Relaxed point defects in Sr3B2O6 (R-3c)

Each is one defect in a periodic cell, named by the atoms that it adds and removes. Nearby atoms may have rearranged, and its site needn't be the most stable one. Unless it was free, the lattice is the bulk crystal's, which may come from another functional.

One interstitial H atom (B16HO48Sr24, charge +1), relaxed in HSE06:
89
Lattice="0 10.4562 4.1775 9.0553 -5.2281 4.1775 9.0553 5.2281 -4.1775" pbc="T T T"
O 8.434 3.978 -2.789
O 10.446 5.293 -2.764
B 9.064 5.21 -2.717
O 8.305 6.367 -2.627
Sr 7.439 2.42 -1.104
Sr 12.296 5.233 -1.08
Sr 7.393 8.011 -1.01
O 5.152 1.32 -0.699
O 3.139 2.638 -0.651
B 4.521 2.554 -0.655
O 5.276 3.715 -0.659
O 14.384 3.817 -0.712
O 7.616 10.516 -0.729
O 14.255 1.424 -0.563
O 12.247 2.726 -0.624
B 13.628 2.655 -0.614
O 9.61 9.18 -0.589
B 8.998 10.427 -0.621
O 9.761 11.581 -0.59
O 10.446 5.142 0.543
O 8.312 4.011 0.563
B 9.107 5.094 0.591
O 8.414 6.366 0.864
Sr 10.402 2.527 0.989
Sr 5.957 5.356 0.991
Sr 15.238 5.371 1.046
Sr 5.852 10.496 1.046
Sr 10.653 13.229 1.029
Sr 6.071 -0.155 1.095
Sr 15.188 -0.159 1.065
Sr 1.316 2.595 1.05
Sr 10.731 7.712 1.083
O 8.385 -1.256 1.337
B 9.011 -0.019 1.431
O 8.257 1.142 1.418
O 12.996 6.58 1.43
B 13.631 7.814 1.434
O 5.95 7.931 1.44
O 15.012 7.898 1.364
O 3.807 9.036 1.388
O 10.389 0.046 1.487
O 3.912 6.651 1.525
B 4.56 7.875 1.47
O 12.877 8.977 1.457
H 8.099 6.111 1.795
O 7.757 10.432 2.628
O 5.272 1.505 2.7
B 13.552 2.549 2.741
B 4.505 2.654 2.738
O 14.187 3.776 2.675
O 9.889 9.343 2.742
B 9.14 10.506 2.705
O 14.311 1.387 2.835
O 12.167 2.482 2.765
O 3.124 2.57 2.777
O 5.133 3.894 2.775
O 9.756 11.742 2.803
Sr 7.457 -2.789 3.09
Sr 12.226 -0.07 3.089
Sr 7.458 2.757 3.1
Sr 12.032 5.04 3.141
Sr 2.85 5.086 3.128
Sr 16.799 7.849 3.104
Sr 2.91 10.59 3.128
Sr 12.073 10.654 3.093
O 7.716 5.438 3.194
Sr 7.729 8.037 3.267
B 9.097 5.296 3.438
O 9.654 4.046 3.519
O 9.862 6.441 3.453
O 8.34 -1.171 4.771
B 9.099 -0.012 4.793
O 8.481 1.228 4.768
O 12.834 6.71 4.784
B 4.515 7.81 4.84
O 14.972 7.792 4.804
B 13.588 7.87 4.796
O 3.891 9.045 4.815
O 10.484 -0.094 4.882
O 3.762 6.645 4.888
O 5.899 7.736 4.858
O 12.963 9.109 4.851
Sr 5.863 5.196 5.079
Sr 10.687 2.452 5.167
Sr 10.689 8.008 5.204
O 7.677 5.146 6.785
B 9.061 5.22 6.827
O 9.817 4.057 6.863
O 9.683 6.458 6.878

One interstitial H atom (B16HO48Sr24, atomic moments summing to 0.6 μB), relaxed in HSE06:
89
Lattice="0 10.4562 4.1775 9.0553 -5.2281 4.1775 9.0553 5.2281 -4.1775" pbc="T T T"
O 10.451 5.324 -2.781
O 8.307 6.405 -2.751
O 8.445 4.009 -2.689
B 9.067 5.245 -2.724
Sr 12.261 5.237 -1.076
Sr 7.444 2.459 -1.021
Sr 7.441 8.023 -1.047
O 5.137 1.358 -0.655
O 14.208 1.382 -0.662
B 13.583 2.62 -0.668
O 12.2 2.701 -0.661
O 14.346 3.776 -0.73
O 9.711 9.193 -0.67
B 4.51 2.594 -0.625
O 3.126 2.676 -0.646
O 5.27 3.751 -0.627
B 9.084 10.429 -0.602
O 9.836 11.592 -0.642
O 7.705 10.502 -0.542
O 10.414 5.147 0.593
B 9.033 5.226 0.629
O 8.272 4.068 0.685
O 8.408 6.464 0.656
Sr 6.137 -0.183 1.042
Sr 15.212 -0.16 1.02
Sr 10.375 2.622 1.043
Sr 6.105 5.406 1.011
Sr 15.161 5.386 0.957
Sr 10.653 13.239 1.039
Sr 1.319 2.638 1.07
Sr 10.641 7.655 1.063
Sr 5.857 10.474 1.126
O 10.443 0.077 1.414
O 12.936 6.614 1.383
B 4.524 7.86 1.44
O 5.908 7.939 1.419
B 13.564 7.855 1.409
O 14.948 7.933 1.393
O 3.765 9.021 1.394
O 12.803 9.01 1.414
O 8.439 -1.238 1.466
B 9.06 0.001 1.463
O 8.302 1.16 1.457
O 3.903 6.623 1.464
O 14.216 3.805 2.624
O 5.307 1.459 2.735
O 3.168 2.54 2.709
O 12.206 2.505 2.726
B 4.549 2.619 2.707
B 13.589 2.575 2.684
O 5.172 3.859 2.729
O 9.81 9.3 2.746
O 9.671 11.696 2.744
O 14.347 1.414 2.752
O 7.666 10.377 2.812
B 9.049 10.458 2.752
Sr 7.464 -2.792 3.147
Sr 12.264 -0.022 3.105
Sr 7.463 2.803 3.129
H 14.388 6.446 3.131
Sr 7.738 7.824 3.113
Sr 16.779 7.786 3.11
Sr 2.895 10.622 3.131
Sr 11.971 10.633 3.13
Sr 12.032 5.044 3.15
Sr 2.943 5.054 3.156
O 9.72 3.994 3.513
B 9.096 5.232 3.539
O 9.858 6.39 3.477
O 7.714 5.313 3.578
O 8.281 -1.148 4.84
O 10.423 -0.071 4.798
B 9.04 0.011 4.82
O 3.764 6.679 4.849
B 4.521 7.838 4.797
O 5.905 7.756 4.792
O 3.895 9.073 4.801
O 12.957 9.101 4.848
O 8.414 1.248 4.866
O 12.818 6.707 4.866
O 14.967 7.788 4.876
B 13.579 7.866 4.851
Sr 10.668 2.438 5.219
Sr 5.848 5.238 5.234
Sr 10.648 8.006 5.204
O 9.792 4.036 6.924
B 9.031 5.195 6.898
O 9.652 6.432 6.858
O 7.647 5.115 6.96

One interstitial H atom (B16HO48Sr24, charge -1), relaxed in HSE06:
89
Lattice="0 10.4562 4.1775 9.0553 -5.2281 4.1775 9.0553 5.2281 -4.1775" pbc="T T T"
O 10.453 5.385 -2.838
O 8.312 6.471 -2.763
B 9.075 5.309 -2.695
O 8.46 4.087 -2.542
Sr 12.251 5.28 -1.132
Sr 7.408 2.487 -0.962
Sr 7.389 8.108 -1.048
O 14.353 3.8 -0.892
O 14.216 1.418 -0.671
B 13.591 2.657 -0.715
O 9.834 9.144 -0.724
O 9.927 11.552 -0.662
O 5.074 1.325 -0.61
O 3.057 2.642 -0.639
B 4.445 2.555 -0.572
O 12.21 2.745 -0.641
O 5.195 3.709 -0.529
B 9.223 10.373 -0.482
O 7.912 10.409 -0.127
O 10.34 5.171 0.445
B 8.974 5.251 0.6
O 8.219 4.096 0.742
O 8.348 6.492 0.667
Sr 6.044 5.439 0.945
Sr 15.078 5.43 0.865
Sr 6.153 -0.207 1.041
Sr 15.243 -0.156 0.98
Sr 10.591 13.259 1.003
Sr 1.322 2.711 1.139
Sr 10.388 2.688 1.079
Sr 10.622 7.629 1.101
O 12.889 6.648 1.229
Sr 5.868 10.568 1.217
O 10.45 0.093 1.338
B 13.535 7.877 1.326
O 5.902 7.994 1.33
O 14.912 7.979 1.283
O 3.761 9.068 1.316
B 4.522 7.911 1.411
O 12.772 9.036 1.407
B 9.075 0.024 1.494
O 8.329 1.187 1.518
O 3.905 6.683 1.548
O 8.455 -1.215 1.579
O 14.193 3.579 2.209
B 13.569 2.426 2.565
O 3.243 2.582 2.613
O 5.367 1.496 2.692
O 12.195 2.406 2.745
B 4.617 2.656 2.656
O 5.236 3.901 2.722
O 9.626 11.71 2.724
O 14.328 1.282 2.806
O 9.774 9.31 2.753
B 9.012 10.47 2.798
Sr 12.22 -0.088 3.049
Sr 7.722 7.799 3.039
O 7.641 10.383 2.975
H 14.674 5.949 3.13
Sr 16.615 7.573 3.093
Sr 2.833 10.627 3.109
Sr 11.949 10.675 3.129
Sr 7.493 -2.789 3.218
Sr 7.488 2.862 3.152
Sr 3.021 5.057 3.21
Sr 12.297 5.078 3.168
O 9.958 6.404 3.386
O 9.817 4.008 3.472
B 9.204 5.248 3.533
O 7.829 5.342 3.695
O 10.37 -0.04 4.714
O 5.876 7.752 4.679
O 3.86 9.065 4.742
B 8.997 0.04 4.849
B 4.494 7.837 4.766
O 8.235 -1.114 4.93
O 8.375 1.277 4.945
O 3.748 6.68 4.922
B 13.575 7.901 4.934
O 12.952 9.141 4.854
O 12.798 6.76 4.976
O 14.963 7.846 5.032
Sr 10.667 2.438 5.218
Sr 10.612 7.998 5.169
Sr 5.875 5.264 5.27
O 9.568 6.346 6.741
B 8.962 5.109 6.903
O 9.728 3.958 6.965
O 7.584 5.033 7.051
